Relaxed structures: Fm-3m Cu(100) on I41md TaP(001)

9 cells of Cu(100) on 5 of TaP(001), with [01-1] along [2-10]; the film is strained by −2.0% and −2.0% in the plane and +2.5% along its normal. The learned potential PET-MAD placed the film on the substrate, for up to three pairs of terminations. DFT then relaxed up to 6 Å on each side of the interface, with the rest of the substrate held and the rest of the film rigid, and the same atoms of each slab alone.

The interface (Cu63P25Ta25), relaxed in r2SCAN+rVV10:
113
Lattice="3.3177 6.6354 0 -6.6354 3.3177 0 0 0 38.4" pbc="T T F"
P -1.655 1.647 6.588
P -4.973 4.965 6.588
P -1.655 4.965 6.588
P 1.663 4.965 6.588
P -1.655 8.282 6.588
Ta -3.311 3.304 7.503
Ta 0.007 3.304 7.503
Ta -3.311 6.622 7.503
Ta 0.007 6.622 7.503
Ta -3.311 9.94 7.503
P 0.003 1.648 9.441
P -3.315 4.966 9.441
P 0.003 4.966 9.441
P -3.315 8.284 9.441
P 0.003 8.284 9.441
Ta -4.975 3.307 10.408
Ta -1.658 3.307 10.408
Ta -4.975 6.625 10.408
Ta -1.658 6.625 10.408
Ta 1.66 6.625 10.408
P 0 0 12.283
P -3.318 3.318 12.283
P 0 3.318 12.283
P -3.318 6.635 12.283
P 0 6.635 12.283
Ta -1.659 1.659 13.227
Ta -4.976 4.976 13.227
Ta -1.659 4.976 13.227
Ta 1.659 4.976 13.227
Ta -1.659 8.294 13.227
P -4.975 3.315 15.114
P -1.657 3.313 15.113
P 1.66 3.321 15.114
P -1.658 6.637 15.115
P 1.66 6.638 15.112
Ta -3.316 4.973 16.047
Ta 0.006 1.661 16.061
Ta 0 4.977 16.062
Ta -3.319 8.3 16.06
Ta 0.001 8.29 16.066
P -1.649 1.648 17.968
P -4.955 4.97 17.962
P -1.678 4.972 17.962
P 1.665 4.995 17.971
P -1.669 8.303 17.971
Ta 0.017 0.041 18.85
Ta -3.342 6.645 18.85
Ta -0.037 6.608 18.837
Ta -3.276 3.284 18.85
Ta 0.013 3.335 18.86
Cu -1.511 8.391 20.745
Cu 0.647 1.706 20.951
Cu -1.551 2.911 21.029
Cu 1.82 3.9 21.007
Cu -0.348 5.071 20.999
Cu 0.776 7.346 21.11
Cu -3.775 4.038 21.171
Cu -2.522 6.134 21.158
Cu 2.867 6.083 21.207
Cu 0.149 3.395 22.849
Cu -0.943 1.215 22.893
Cu -3.186 2.323 22.866
Cu -5.394 3.389 22.866
Cu -2.031 4.511 22.91
Cu -4.297 5.637 22.902
Cu 1.236 5.588 22.902
Cu -0.909 6.75 22.861
Cu -3.136 7.794 22.886
Cu 0.707 1.741 24.691
Cu -1.505 2.849 24.694
Cu -3.723 3.965 24.688
Cu 1.812 3.961 24.698
Cu -0.397 5.065 24.693
Cu -2.599 6.166 24.693
Cu 2.916 6.16 24.686
Cu 0.714 7.287 24.689
Cu -1.503 8.383 24.691
Cu -0.95 1.194 26.515
Cu -3.162 2.299 26.515
Cu -5.374 3.405 26.515
Cu 0.156 3.405 26.515
Cu -2.056 4.511 26.515
Cu -4.268 5.617 26.515
Cu 1.261 5.617 26.515
Cu -0.95 6.723 26.515
Cu -3.162 7.829 26.515
Cu 0.709 1.747 28.318
Cu -1.503 2.853 28.318
Cu -3.715 3.959 28.318
Cu 1.814 3.959 28.318
Cu -0.397 5.065 28.318
Cu -2.609 6.171 28.318
Cu 2.92 6.171 28.318
Cu 0.709 7.277 28.318
Cu -1.503 8.383 28.318
Cu -0.952 1.192 30.136
Cu -3.164 2.298 30.136
Cu -5.376 3.403 30.136
Cu 0.154 3.404 30.136
Cu -2.058 4.509 30.136
Cu -4.27 5.615 30.136
Cu 1.259 5.615 30.136
Cu -0.952 6.721 30.136
Cu -3.164 7.827 30.136
Cu 0.707 1.744 31.903
Cu -1.505 2.85 31.903
Cu -3.716 3.956 31.903
Cu 1.813 3.956 31.903
Cu -0.399 5.061 31.903
Cu -2.61 6.167 31.903
Cu 2.919 6.167 31.903
Cu 0.707 7.273 31.903
Cu -1.505 8.379 31.903

The strained slab of Fm-3m Cu(100) alone (Cu63), relaxed in r2SCAN+rVV10:
63
Lattice="3.3177 6.6354 0 -6.6354 3.3177 0 0 0 24" pbc="T T F"
Cu 0.715 1.746 6.558
Cu -1.496 2.852 6.558
Cu -3.708 3.958 6.558
Cu 1.821 3.958 6.558
Cu -0.391 5.064 6.558
Cu -2.602 6.169 6.558
Cu 2.927 6.169 6.558
Cu 0.715 7.275 6.558
Cu -1.496 8.381 6.558
Cu -0.944 1.193 8.335
Cu -3.155 2.299 8.335
Cu -5.367 3.405 8.335
Cu 0.162 3.405 8.335
Cu -2.049 4.511 8.335
Cu -4.261 5.617 8.335
Cu 1.268 5.617 8.335
Cu -0.944 6.723 8.335
Cu -3.155 7.828 8.335
Cu 0.715 1.746 10.162
Cu -1.496 2.852 10.162
Cu -3.708 3.958 10.162
Cu 1.821 3.958 10.162
Cu -0.39 5.064 10.162
Cu -2.602 6.17 10.162
Cu 2.927 6.17 10.162
Cu 0.715 7.276 10.162
Cu -1.496 8.382 10.162
Cu -0.943 1.193 11.999
Cu -3.155 2.299 11.999
Cu -5.367 3.405 11.999
Cu 0.163 3.405 11.999
Cu -2.049 4.511 11.999
Cu -4.261 5.617 11.999
Cu 1.268 5.617 11.999
Cu -0.943 6.723 11.999
Cu -3.155 7.829 11.999
Cu 0.716 1.747 13.801
Cu -1.496 2.853 13.801
Cu -3.708 3.959 13.801
Cu 1.821 3.959 13.801
Cu -0.39 5.064 13.801
Cu -2.602 6.17 13.801
Cu 2.927 6.17 13.801
Cu 0.716 7.276 13.801
Cu -1.496 8.382 13.801
Cu -0.945 1.192 15.619
Cu -3.157 2.297 15.619
Cu -5.369 3.403 15.619
Cu 0.161 3.403 15.619
Cu -2.051 4.509 15.619
Cu -4.263 5.615 15.619
Cu 1.266 5.615 15.619
Cu -0.945 6.721 15.619
Cu -3.157 7.827 15.619
Cu 0.714 1.744 17.387
Cu -1.497 2.849 17.387
Cu -3.709 3.955 17.387
Cu 1.82 3.955 17.387
Cu -0.392 5.061 17.387
Cu -2.603 6.167 17.387
Cu 2.926 6.167 17.387
Cu 0.714 7.273 17.387
Cu -1.497 8.379 17.387
